Relaxed structures: amorphous Ti0.8La0.2O1.63N0.18 on 4H-SiC

The learned potential PET-MAD made the insulator by melting and quenching. DFT then relaxed each cell, the stacks only partly.

A cell of the glass alone (La7N7O58Ti29), relaxed in r2SCAN:
101
Lattice="10.9739 0.1564 -0.2349 0.1564 10.9059 0.1472 -0.2349 0.1472 10.8348" pbc="T T T"
O 10.985 2.228 0.037
O 8.071 6.522 0.04
La 3.689 5.376 0.12
Ti 10.006 6.248 0.059
Ti 3.996 8.962 0.119
O 0.31 4.794 0.201
O 4.692 10.917 0.27
N 5.575 7.11 0.399
N 2.235 9.545 0.452
O 10.27 10.519 0.454
O 10.577 7.95 0.605
O 3.096 3.097 0.741
N 7.562 9.305 0.844
Ti 7.515 4.809 0.889
O 8.247 3.171 1.133
O 5.69 4.135 1.258
Ti 10.618 3.565 1.353
Ti 9.357 9.153 1.538
O 9.471 5.294 1.698
Ti 6.516 7.968 1.844
O 4.889 9.038 1.897
O 5.945 1.33 1.952
Ti 4.772 10.973 2.232
N 2.924 0.788 2.327
O 1.13 3.748 2.429
Ti 2.731 2.641 2.484
O 7.014 5.887 2.464
N 8.493 7.921 2.801
O 10.192 2.383 2.925
O 4.352 6.117 2.858
Ti 5.461 4.563 3.049
O 10.156 9.922 3.094
La 7.902 1.641 3.177
Ti 8.679 6.191 3.428
N 3.935 3.607 3.62
O 7.753 10.217 3.86
O 6.854 3.693 4.037
O 5.795 8.068 4.192
O 4.957 10.673 4.17
O 9.726 4.688 4.321
Ti 4.09 7.259 4.294
O 2.911 8.54 4.348
O 1.847 2.326 4.403
Ti 9.235 9.04 4.368
Ti 10.755 2.705 4.65
O 2.021 5.698 4.725
O 10.031 7.213 4.657
La 2.629 10.747 4.94
Ti 2.622 3.952 4.956
O 7.533 6.011 5.006
Ti 6.35 9.931 5.036
N 8.923 2.383 5.415
Ti 0.28 5.681 5.437
Ti 8.126 4.141 5.492
O 6.78 0.613 5.795
O 0.272 0.939 5.776
O 7.785 8.548 5.772
O 4.763 6.321 5.858
O 0.71 3.863 5.974
Ti 6.493 7.184 6.027
O 10.094 9.675 6.053
O 3.556 3.917 6.576
O 5.423 9.137 6.587
O 3.842 0.707 6.81
Ti 7.834 1.617 6.819
O 9.119 4.98 6.87
O 7.136 3.397 7.067
O 0.416 6.216 7.096
O 1.67 9.863 7.199
O 2.893 7.33 7.308
Ti 0.044 10.73 7.289
La 9.441 7.683 7.419
Ti 3.302 2.306 7.601
Ti 3.672 5.718 7.589
O 9.236 0.853 7.746
O 7.098 6.668 7.69
Ti 5.054 10.295 7.941
O 1.637 2.17 8.211
Ti 8.105 4.517 8.424
O 6.242 0.416 8.477
La 0.311 4.24 8.536
Ti 2.246 8.513 8.46
O 2.499 5.001 8.796
O 4.868 5.986 8.889
O 9.13 3.166 8.961
O 3.597 9.81 9.02
O 4.128 2.376 9.13
O 9.412 5.928 9.111
O 0.491 8.28 9.073
O 8.805 9.205 9.147
O 6.048 8.856 9.2
O 0.351 10.967 9.437
Ti 6.281 7.031 9.667
Ti 9.663 1.256 9.774
Ti 7.439 10.033 9.825
O 6.862 4.615 9.852
O 2.925 7.627 10.077
O 7.923 0.965 10.194
La 2.185 1.189 10.478
La 5.93 2.174 10.571
Ti 0.332 9.385 10.62

A cell of the glass alone (La7N7O58Ti29), relaxed in r2SCAN:
101
Lattice="11.0444 -0.2596 0.1024 -0.2596 11.0994 -0.0064 0.1024 -0.0064 10.9943" pbc="T T T"
La 9.694 4.729 0.111
N 7.426 9.066 0.32
Ti 4.411 0.951 0.427
Ti 7.782 2.07 0.547
Ti 2.108 3.057 0.474
O 3.593 4.335 0.699
O 0.697 4.106 0.843
O 4.976 10.475 0.788
N 7.853 6.281 0.945
N 2.487 0.889 0.995
Ti 6.071 6.174 1.14
Ti 8.768 7.924 1.112
O 8.214 0.397 1.229
O 10.985 0.772 1.283
Ti 3.923 8.952 1.511
O 8.272 3.42 1.621
O 10.57 7.33 1.595
O 5.275 7.784 1.835
O 4.85 1.767 2.116
O 5.857 4.616 2.189
O 2.362 8.293 2.166
O 2.335 2.94 2.412
Ti 1.167 1.02 2.646
Ti 4.093 3.794 2.631
Ti 0.608 8.524 2.585
La 6.727 9.935 2.691
O 8.516 8.312 2.931
O 0.473 10.317 2.915
O 4.323 10.244 3.129
Ti 7.643 4.38 3.172
O 9.521 5.104 3.228
O 3.259 5.392 3.219
La 0.815 4.512 3.458
O 0.131 2.222 3.665
Ti 4.343 0.889 3.753
N 7.285 6.081 4.021
Ti 9.056 6.752 3.968
O 0.097 7.56 4.086
O 2.536 0.883 4.223
O 4.314 3.031 4.23
O 7.487 3.159 4.403
O 7.889 -0.009 4.52
Ti 3.397 5.85 5.015
O 5.506 0.841 5.175
O 5.749 8.036 5.199
La 9.457 1.846 5.303
O 1.964 5.001 5.48
O 3.072 7.562 5.6
Ti 6.633 6.505 5.72
O 5.031 5.434 5.796
O 3.118 10.113 5.821
O 9.89 4.052 5.95
O 8.892 6.847 5.858
O 0.303 10.753 5.997
Ti 7.074 0.064 6.13
Ti 2.269 0.401 6.096
La 5.551 3.095 6.24
La 0.847 8.291 6.216
Ti 4.397 8.852 6.231
O 7.348 4.915 6.796
O 8.634 10.682 6.827
O 3.017 1.919 6.916
O 7.485 1.732 7.032
Ti 9.349 5.342 6.976
O 5.897 9.881 6.965
O 0.035 6.317 7.222
O 10.694 1.554 7.418
Ti 10.173 10.661 7.626
O 6.527 7.107 7.859
O 4.015 8.629 7.997
O 1.939 10.893 8.049
O 10.353 8.844 8.128
O 5.246 1.403 8.212
O 1.647 7.98 8.542
O 5.65 4.005 8.621
Ti 6.868 5.48 8.567
Ti 3.185 1.345 8.674
Ti 1.022 5.843 8.743
Ti 6.871 1.535 8.901
O 8.644 5.35 8.881
O 0.073 4.216 8.969
Ti 10.692 2.12 9.126
O 2.862 5.179 9.106
O 7.513 -0.156 9.347
Ti 2.81 9.362 9.283
La 5.956 8.912 9.355
O 10.399 0.105 9.525
Ti 0.079 8.478 9.628
O 3.967 -0.067 9.747
N 1.421 1.953 9.796
Ti 4.279 4.485 9.889
N 8.85 2.345 10.018
N 0.03 6.693 10
O 3.778 2.574 10.095
O 5.667 5.878 10.334
O 1.352 9.66 10.476
O 3.809 8.559 10.643
O 6.224 1.891 10.708
Ti 8.556 10.484 10.724
Ti 1.061 0.399 10.841
O 9.924 9.137 10.938

A cell of the glass alone (La7N7O58Ti29), relaxed in r2SCAN:
101
Lattice="11.1796 0.1312 0.0426 0.1312 10.8688 0.1112 0.0426 0.1112 10.9571" pbc="T T T"
O 1.708 3.414 0.102
O 5.263 7.4 0.242
O 10.052 10.199 0.176
O 1.382 6.543 0.278
O 1.953 0.65 0.414
O 7.718 0.817 0.427
O 3.437 9.298 0.754
La 10.88 1.463 0.977
La 8.22 4.557 1.025
Ti 2.838 2.331 1.213
O 5.499 5.05 1.41
O 9.974 7.578 1.571
Ti 0.625 7.095 1.708
O 7.636 9.191 1.76
Ti 5.647 6.746 1.89
O 6.965 2.923 2.081
Ti 2.563 10.077 2.146
O 3.667 0.74 2.241
O 1.25 2.629 2.469
O 7.468 6.589 2.468
O 1.634 8.354 2.509
O 3.692 3.278 2.618
La 7.429 0.659 2.79
Ti 8.781 8.067 2.802
O 0.829 10.78 2.797
Ti 5.516 3.533 2.972
O 9.575 1.747 3.132
O 0.588 5.954 3.18
O 4.541 7.456 3.208
O 9.366 9.761 3.603
O 8.95 4.545 3.876
O 5.851 10.227 3.856
Ti 4.17 0.634 4.011
Ti 1.917 3.331 3.97
O 3.331 9.746 3.954
N 5.66 1.883 4.14
O 2.829 5.072 4.212
Ti 10.806 10.693 4.194
N 5.835 4.878 4.291
O 9.291 7.019 4.287
Ti 5.341 8.633 4.435
Ti 10.568 5.607 4.477
Ti 7.479 5.872 4.542
Ti 9.612 2.84 4.62
O 2.705 1.724 4.692
La 2.242 7.568 4.727
O 6.782 7.621 4.743
N 0.092 3.667 4.799
O 0.505 9.412 5.236
Ti 4.178 4.762 5.415
O 10.212 1.064 5.484
N 8.106 2.678 5.94
Ti 6.288 1.844 6.002
O 0.263 6.023 6.029
O 4.643 8.747 6.143
O 4.704 3.142 6.225
O 2.352 3.674 6.163
O 4.494 0.557 6.338
O 7.912 5.52 6.27
O 7.298 0.267 6.396
O 4.044 6.254 6.363
Ti 3.17 1.987 6.658
Ti 0.784 4.369 6.812
Ti 8.883 0.91 6.88
O 2.214 8.614 6.993
Ti 0.914 9.955 7.086
N 2.058 0.382 7.153
Ti 5.362 7.352 7.445
O 10.815 3.293 7.463
Ti 7.4 4.129 7.487
O 6.903 8.107 7.517
Ti 3.742 9.886 7.482
O 10.245 10.328 7.683
O 6.37 2.603 7.833
O 6.171 5.621 8.224
O 2.968 2.394 8.487
O 1.554 4.866 8.461
La 8.569 6.971 8.511
O 8.783 1.584 8.613
O 8.747 4.393 8.578
N 4.29 8.275 8.699
Ti 10.012 2.846 9.084
La 1.987 7.148 9.08
O 10.766 7.772 9.072
N 1.219 9.782 9.189
O 3.966 10.756 9.229
Ti 1.888 0.542 9.353
Ti 10.457 9.534 9.444
O 0.279 1.572 9.463
O 8.564 9.156 9.511
Ti 2.793 3.872 9.657
O 3.892 5.332 9.794
La 5.924 1.625 9.87
Ti 5.815 5.459 10.143
O 6.551 3.874 10.323
Ti 4.724 9.162 10.367
O 7.492 6.274 10.508
O 6.249 10.111 10.46
O 4.081 2.703 10.839
O 9.829 3.377 10.843
Ti 8.134 10.031 11.086

A cell of the glass alone (La7N7O58Ti29), relaxed in r2SCAN:
101
Lattice="10.4304 0.0106 -0.2178 0.0106 11.5103 0.1791 -0.2178 0.1791 10.8068" pbc="T T T"
Ti 4.329 0.372 0.041
La 7.387 2.648 0.072
Ti 10.285 8.91 0.113
Ti 9.389 5.481 0.521
O 8.635 9.631 0.46
O 7.034 7.409 0.714
O 0.857 2.423 0.803
O 2.96 7.424 0.788
O 3.327 10.377 0.879
N 0.51 11.085 0.914
O 7.84 0.504 1.164
Ti 4.175 8.718 1.391
O 5.655 3.595 1.5
O 6.029 9.78 1.485
O 0.751 4.879 1.623
Ti 5.192 5.306 1.634
O 5.133 0.81 1.673
O 8.825 3.79 1.786
O 0.717 8.65 1.88
Ti 9.478 11.302 1.981
O 3.52 4.921 2.076
Ti 0.246 3.134 2.315
Ti 1.888 10.408 2.275
O 9.209 6.32 2.408
O 5.014 7.495 2.572
Ti 6.567 11.327 2.59
O 2.57 0.421 2.867
N 9.829 1.424 2.87
La 1.584 6.673 2.868
O 6.68 5.474 3.032
O 3.07 9.014 2.977
La 7.397 7.962 3.156
O 8.361 10.273 3.203
La 4.22 2.569 3.318
O 1.712 2.789 3.434
Ti 8.469 4.944 3.37
O 7.022 1.261 3.563
N 0.511 10.648 3.714
Ti 1.183 1.019 3.993
O 9.741 3.641 4.084
O 5.921 10.122 4.062
Ti 8.515 1.907 4.322
Ti 4.252 8.146 4.351
O 4.664 4.492 4.668
O 3.04 6.933 4.72
Ti 9.668 10.157 4.713
O 4.362 0.92 4.897
O 7.328 3.502 4.86
O 9.428 8.327 4.874
Ti 6.115 5.359 5.014
O 8.289 5.969 4.966
O 5.782 7.233 5.045
O 0.594 5.761 5.125
O 8.869 0.318 5.303
Ti 4.97 10.843 5.462
O 3.8 9.466 5.562
N 1.066 1.562 5.836
Ti 0.364 3.753 5.87
Ti 9.824 6.792 5.925
O 2.243 3.805 6.137
N 9.289 2.655 6.621
O 0.237 10.34 6.554
Ti 10.241 0.811 6.674
Ti 7.357 3.319 6.782
O 6.325 4.955 6.832
La 2.636 6.031 6.856
O 6.53 1.802 7.173
O 0.784 7.558 7.224
O 5.556 10.683 7.259
O 0.094 4.857 7.358
O 3.68 1.264 7.608
Ti 2.611 2.751 7.628
O 8.917 6.823 7.699
Ti 1.192 9.89 8.099
Ti 5.294 0.857 8.171
O 4.405 7.378 8.22
O 2.982 9.652 8.262
Ti 9.7 3.512 8.458
O 7.886 3.905 8.521
O 3.414 4.056 8.468
Ti 4.807 9.367 8.481
N 0.688 11.584 8.73
O 1.139 2.773 8.785
La 6.807 6.346 8.775
O 6.645 8.766 8.935
Ti -0.007 6.869 9.045
O 1.947 6.34 9.31
O 0.49 8.837 9.452
O 9.382 2.005 9.587
O 10.155 4.971 9.702
O 5.004 10.93 9.651
O 5.351 1.774 9.807
Ti 3.54 7.121 9.94
Ti 0.622 1.115 10.186
O 4.599 8.663 10.385
O 2.653 1.508 10.522
N 9.508 7.305 10.49
La 2.156 4.195 10.635
O 4.574 5.777 10.555
O 7.548 5.205 10.682
Ti 6.712 9.131 10.781

A cell of the glass alone (La7N7O58Ti29), relaxed in r2SCAN:
101
Lattice="11.5613 0.1981 -0.1756 0.1981 11.1373 -0.1477 -0.1756 -0.1477 11.0936" pbc="T T T"
Ti 3.889 1.004 0.304
La 7.622 0.166 0.436
O 7.057 3.358 0.427
O 2.513 5.862 0.362
O 2.715 2.586 0.569
Ti 2.998 9.572 0.995
Ti 0.177 10.738 1.041
O 5.408 7.073 1.051
O 8.08 6.036 1.173
N 9.996 10.731 1.186
N 2.349 0.227 1.277
O 1.124 8.965 1.316
O 7.022 9.194 1.336
O 9.668 3.544 1.383
O 5.203 1.244 1.545
Ti 8.042 4.272 1.766
N 10.826 6.471 1.802
O 0.781 3.523 2.096
Ti 1.729 1.959 2.22
Ti 5.909 8.346 2.395
N 4.095 9.05 2.419
O 0.179 0.922 2.541
Ti 10.924 4.759 2.513
O 7.566 0.921 2.815
Ti 8.984 6.777 2.766
Ti 6.114 1.927 2.998
O 6.957 3.569 3.205
N 9.13 5.114 3.385
O 7.038 7.128 3.411
La 0.691 7.567 3.498
La 9.756 0.625 3.596
O 2.742 2.313 3.673
O 9.778 8.069 3.968
O 2.75 10.96 4.046
Ti 3.943 9.573 4.24
O 11.642 9.963 4.165
O 0.198 5.253 4.315
O 5.215 1.613 4.506
O 5.786 9.008 4.505
O 4.354 6.567 4.615
Ti 6.018 6.995 5.014
Ti 3.471 1.441 5.113
O 10.359 2.491 5.095
N 2.617 8.635 5.197
La 8.242 3.866 5.424
Ti 1.479 10.258 5.382
O 9.301 10.547 5.37
Ti 10.178 9.079 5.506
O 4.413 10.851 5.83
O 0.133 7.43 5.921
O 1.4 0.953 6.018
O 6.65 5.556 6.003
Ti 0.054 5.498 6.103
O 2.068 5.847 6.162
Ti 3.419 7.066 6.229
O 9.822 5.473 6.345
O 3.44 2.783 6.378
Ti 0.107 2.162 6.527
O 5.376 7.761 6.67
Ti 5.631 9.781 6.664
O 8.145 2.091 6.824
O 0.832 3.851 6.764
O 0.383 9.752 6.916
O 7.092 10.65 7.142
Ti 2.759 4.236 7.167
O 4.168 5.517 7.228
O 9.536 8.29 7.172
Ti 0.71 7.966 7.708
Ti 8.171 0.724 7.901
Ti 5.962 5.768 7.86
O 2.552 7.958 7.885
N 11.225 1.782 8.048
Ti 9.477 6.108 8.16
O 0.03 6.303 8.222
O 9.901 10.774 8.214
O 7.624 6.539 8.277
O 4.852 9.687 8.282
O 6.182 4.159 8.621
Ti 0.049 -0.092 8.829
Ti 9.587 9.041 8.844
O 2.614 3.949 8.92
O 9.407 4.577 8.928
O 2.137 10.604 8.867
O 11.556 8.961 9.125
Ti 3.345 9.348 9.169
O 5.199 6.697 9.451
O 8.051 1.384 9.59
O 9.618 7.284 9.761
O 8.06 9.444 9.757
O 4.738 1.752 10.037
La 10.2 2.799 10.141
Ti 5.618 3.304 10.182
O 11.322 0.568 10.441
O 0.415 4.227 10.529
La 7.245 7.386 10.54
O 2.926 8.032 10.577
Ti 2.179 4 10.711
O 4.399 4.491 10.834
O 4.162 10.185 10.768
Ti 4.064 6.401 10.893
La 0.25 6.726 10.873

A periodic stack with two interfaces, and hydrogen caps where the channel is cut (C120H24La7N7O68Si120Ti28), relaxed in r2SCAN:
374
Lattice="9.2284 5.328 0 -9.2284 5.328 0 0 0 44.2511" pbc="T T T"
Si -6.154 5.312 0.028
Si 6.155 5.302 0.044
Si -1.518 7.984 -0.001
Si 1.543 7.976 0.015
Si -0.014 10.642 0.021
Si -1.548 2.644 0.052
Si -4.608 2.661 0.069
C 0.001 1.767 0.617
C 3.055 1.77 0.595
C -1.542 4.434 0.612
C 4.606 4.432 0.618
C 1.54 4.458 0.597
C -3.065 7.088 0.583
C 0.005 7.096 0.626
C 3.079 7.108 0.642
C 6.15 7.087 0.648
C 1.529 9.755 0.611
C -4.62 4.429 0.67
C -1.544 9.748 0.652
Si 0.004 1.774 2.509
Si 3.068 1.776 2.495
Si -4.614 4.439 2.534
Si -1.538 4.441 2.511
Si 1.54 4.442 2.498
Si 4.611 4.437 2.509
Si -3.073 7.1 2.494
Si 0.001 7.1 2.519
Si 3.075 7.104 2.526
Si 6.153 7.1 2.534
Si -1.541 9.762 2.527
Si 1.537 9.765 2.513
C -1.538 0.888 3.142
C 1.538 0.888 3.142
C -6.152 3.552 3.142
C -3.076 3.552 3.142
C 0 3.552 3.142
C 3.076 3.552 3.142
C 6.152 3.552 3.142
C -4.614 6.216 3.142
C -1.538 6.216 3.142
C 1.538 6.216 3.142
C 4.614 6.216 3.142
C 0 8.88 3.142
Si -1.538 0.888 5.036
Si 1.538 0.888 5.036
Si -6.152 3.552 5.036
Si -3.076 3.552 5.036
Si 0 3.552 5.036
Si 3.076 3.552 5.036
Si 6.152 3.552 5.036
Si -4.614 6.216 5.036
Si -1.538 6.216 5.036
Si 1.538 6.216 5.036
Si 4.614 6.216 5.036
Si 0 8.88 5.036
C -3.076 1.776 5.666
C 0 1.776 5.666
C 3.076 1.776 5.666
C -7.69 4.44 5.666
C -4.614 4.44 5.666
C -1.538 4.44 5.666
C 1.538 4.44 5.666
C 4.614 4.44 5.666
C 7.69 4.44 5.666
C -3.076 7.104 5.666
C 0 7.104 5.666
C 3.076 7.104 5.666
Si -3.076 1.776 7.554
Si 0 1.776 7.554
Si 3.076 1.776 7.554
Si -7.69 4.44 7.554
Si -4.614 4.44 7.554
Si -1.538 4.44 7.554
Si 1.538 4.44 7.554
Si 4.614 4.44 7.554
Si 7.69 4.44 7.554
Si -3.076 7.104 7.554
Si 0 7.104 7.554
Si 3.076 7.104 7.554
C 0 0 8.178
C -4.614 2.664 8.178
C -1.538 2.664 8.178
C 1.538 2.664 8.178
C 4.614 2.664 8.178
C -6.152 5.328 8.178
C -3.076 5.328 8.178
C 0 5.328 8.178
C 3.076 5.328 8.178
C 6.152 5.328 8.178
C -1.538 7.992 8.178
C 1.538 7.992 8.178
Si 0 0 10.071
Si -4.614 2.664 10.071
Si -1.538 2.664 10.071
Si 1.538 2.664 10.071
Si 4.614 2.664 10.071
Si -6.152 5.328 10.071
Si -3.076 5.328 10.071
Si 0 5.328 10.071
Si 3.076 5.328 10.071
Si 6.152 5.328 10.071
Si -1.538 7.992 10.071
Si 1.538 7.992 10.071
C -3.076 1.776 10.702
C 0 1.776 10.702
C 3.076 1.776 10.702
C -7.69 4.44 10.702
C -4.614 4.44 10.702
C -1.538 4.44 10.702
C 1.538 4.44 10.702
C 4.614 4.44 10.702
C 7.69 4.44 10.702
C -3.076 7.104 10.702
C 0 7.104 10.702
C 3.076 7.104 10.702
H -3.076 1.776 11.772
H 0 1.776 11.772
H 3.076 1.776 11.772
H -7.69 4.44 11.772
H -4.614 4.44 11.772
H -1.538 4.44 11.772
H 1.538 4.44 11.772
H 4.614 4.44 11.772
H 7.69 4.44 11.772
H -3.076 7.104 11.772
H 0 7.104 11.772
H 3.076 7.104 11.772
H -3.076 1.776 15.632
H 0 1.776 15.632
H 3.076 1.776 15.632
H -7.69 4.44 15.632
H -4.614 4.44 15.632
H -1.538 4.44 15.632
H 1.538 4.44 15.632
H 4.614 4.44 15.632
H 7.69 4.44 15.632
H -3.076 7.104 15.632
H 0 7.104 15.632
H 3.076 7.104 15.632
C -3.076 1.776 16.702
C 0 1.776 16.702
C 3.076 1.776 16.702
C -7.69 4.44 16.702
C -4.614 4.44 16.702
C -1.538 4.44 16.702
C 1.538 4.44 16.702
C 4.614 4.44 16.702
C 7.69 4.44 16.702
C -3.076 7.104 16.702
C 0 7.104 16.702
C 3.076 7.104 16.702
Si 0 0 17.333
Si -4.614 2.664 17.333
Si -1.538 2.664 17.333
Si 1.538 2.664 17.333
Si 4.614 2.664 17.333
Si -6.152 5.328 17.333
Si -3.076 5.328 17.333
Si 0 5.328 17.333
Si 3.076 5.328 17.333
Si 6.152 5.328 17.333
Si -1.538 7.992 17.333
Si 1.538 7.992 17.333
C 0 0 19.227
C -4.614 2.664 19.227
C -1.538 2.664 19.227
C 1.538 2.664 19.227
C 4.614 2.664 19.227
C -6.152 5.328 19.227
C -3.076 5.328 19.227
C 0 5.328 19.227
C 3.076 5.328 19.227
C 6.152 5.328 19.227
C -1.538 7.992 19.227
C 1.538 7.992 19.227
Si -3.076 1.776 19.85
Si 0 1.776 19.85
Si 3.076 1.776 19.85
Si -7.69 4.44 19.85
Si -4.614 4.44 19.85
Si -1.538 4.44 19.85
Si 1.538 4.44 19.85
Si 4.614 4.44 19.85
Si 7.69 4.44 19.85
Si -3.076 7.104 19.85
Si 0 7.104 19.85
Si 3.076 7.104 19.85
C -3.076 1.776 21.738
C 0 1.776 21.738
C 3.076 1.776 21.738
C -7.69 4.44 21.738
C -4.614 4.44 21.738
C -1.538 4.44 21.738
C 1.538 4.44 21.738
C 4.614 4.44 21.738
C 7.69 4.44 21.738
C -3.076 7.104 21.738
C 0 7.104 21.738
C 3.076 7.104 21.738
Si -1.538 0.888 22.369
Si 1.538 0.888 22.369
Si -6.152 3.552 22.369
Si -3.076 3.552 22.369
Si 0 3.552 22.369
Si 3.076 3.552 22.369
Si 6.152 3.552 22.369
Si -4.614 6.216 22.369
Si -1.538 6.216 22.369
Si 1.538 6.216 22.369
Si 4.614 6.216 22.369
Si 0 8.88 22.369
C -1.538 0.888 24.262
C 1.538 0.888 24.262
C -6.152 3.552 24.262
C -3.076 3.552 24.262
C 0 3.552 24.262
C 3.076 3.552 24.262
C 6.152 3.552 24.262
C -4.614 6.216 24.262
C -1.538 6.216 24.262
C 1.538 6.216 24.262
C 4.614 6.216 24.262
C 0 8.88 24.262
Si -3.066 1.778 24.911
Si -0.007 1.782 24.898
Si 3.08 1.778 24.903
Si -4.62 4.443 24.872
Si -1.537 4.436 24.891
Si 1.545 4.432 24.87
Si 4.618 4.434 24.904
Si -3.074 7.108 24.919
Si -0.004 7.107 24.877
Si 3.071 7.105 24.868
Si -1.538 9.764 24.914
Si 1.541 9.765 24.884
C -4.623 4.449 26.739
C 1.557 4.424 26.741
C 3.053 7.109 26.73
C -3.057 1.793 26.816
C -0.006 1.794 26.794
C -7.685 4.436 26.769
C -1.526 4.449 26.789
C 4.627 4.43 26.788
C -6.142 7.106 26.799
C -3.065 7.11 26.846
C -0.006 7.106 26.754
C -1.529 9.766 26.822
Si 0.041 5.333 27.312
Si 4.588 7.993 27.339
Si 0.021 0.013 27.378
Si 1.545 2.666 27.388
Si -6.149 5.321 27.393
Si -3.09 5.314 27.361
Si 3.088 5.33 27.363
Si 1.513 7.989 27.374
Si -1.516 2.694 27.507
Si 4.619 2.67 27.493
Si 6.143 5.335 27.45
Si -1.508 7.988 27.474
O 0.167 0.106 29.013
O -3.21 5.128 29.01
O 0.216 5.335 28.952
O 1.443 7.9 29.033
N 4.462 8.052 29.041
O 1.496 2.627 29.062
O 6.154 5.335 29.066
O -6.226 5.352 29.053
N 3.069 5.428 29.058
O -4.611 7.966 29.129
O -1.351 7.967 29.131
N -1.492 2.929 29.3
Ti -3.304 3.424 29.915
Ti 3.039 7.031 29.863
Ti -7.527 6.275 29.996
Ti -0.297 4.147 30.256
Ti -0.047 7.168 30.448
La 7.647 4.908 30.643
La 3.499 4.012 30.822
La -3.861 6.37 30.912
O -1.091 5.655 30.989
O 2.959 1.74 31.271
O 1.596 6.722 31.252
O 4.066 6.541 31.4
O -3.64 4.119 31.481
N 0.654 0.532 31.561
O 0.901 3.562 31.57
O -0.429 8.411 31.675
O -3.33 8.553 31.714
Ti 1.247 1.943 32.562
Ti 2.923 7.037 32.792
O 6.698 5.273 33.144
O 2.346 8.656 33.176
Ti 5.964 3.461 33.485
O 2.09 5.473 33.601
O 4.125 3.769 33.72
O -1.307 5.558 33.711
La 0.417 9.7 33.715
N -0.053 1.735 33.878
O -6.737 6.519 33.944
O -3.904 6.925 33.961
N 4.288 6.778 34.219
Ti 0.294 5.539 34.335
Ti 6.152 6.403 34.502
O -1.765 8.551 34.691
O -2.44 2.807 34.843
Ti -5.517 7.382 34.828
Ti 3.52 5.264 34.988
O 0.465 7.255 35.102
La -3.058 4.976 35.171
Ti -0.575 2.344 35.438
O 0.099 4.212 35.548
O 5.423 5.078 35.705
O 7.639 5.995 35.87
O 3.176 3.508 36.01
Ti -1.069 7.789 36.217
O 2.31 5.864 36.287
O 0.925 9.386 36.344
O -5.031 6.57 36.514
O 0.938 1.756 36.559
O -1.939 6.346 36.586
Ti 1.71 7.58 36.762
Ti 6.61 5.317 37.31
Ti -8.402 5.578 37.455
Ti 4.076 3.165 37.6
O -1.189 3.256 37.563
O 0.369 7.035 37.718
O -1.749 8.895 37.661
La 0.802 4.482 37.857
O 3.156 7.649 37.927
O -4.212 4.191 37.964
O 5.049 4.552 38.128
O 6.027 6.91 38.127
O -0.797 0.621 38.323
O -6.86 5.496 38.402
Ti -5.047 5.708 38.385
O -3.879 7.331 38.589
O 2.757 3.318 38.789
Ti 4.595 7.924 38.913
Ti -1.5 2.286 38.992
Ti -2.212 7.863 39.241
O -0.124 3.275 39.913
O -1.367 6.429 40.098
O -2.999 3.052 40.234
O -4.811 5.799 40.235
O 3.518 8.607 40.444
O -0.317 8.743 40.373
O 4.541 6.329 40.506
O 1.503 6.405 40.465
O -2.863 8.955 40.476
O 7.477 6.157 40.612
La 3.981 3.811 40.91
Ti -0.121 7.084 41.239
Ti 2.895 7.088 41.414
Ti 6.072 6.988 41.455
Ti -1.337 9.844 41.471
Ti -4.735 4.645 41.569
Ti -0.116 3.542 41.743
N 1.336 2.881 42.471
O -1.596 2.659 42.633
O 4.577 2.651 42.628
O -3.268 5.148 42.605
O -6.077 5.166 42.646
O 6.245 5.338 42.639
O -0.129 5.362 42.558
O 3.153 5.496 42.59
O 1.576 7.828 42.606
O 4.663 7.96 42.645
O -1.317 8.052 42.6
O -0.133 10.548 42.642
Si 1.522 2.683 44.173
Si -3.104 5.298 44.228
Si -0.01 5.337 44.245
Si 3.085 5.344 44.239
Si -4.622 7.973 44.227
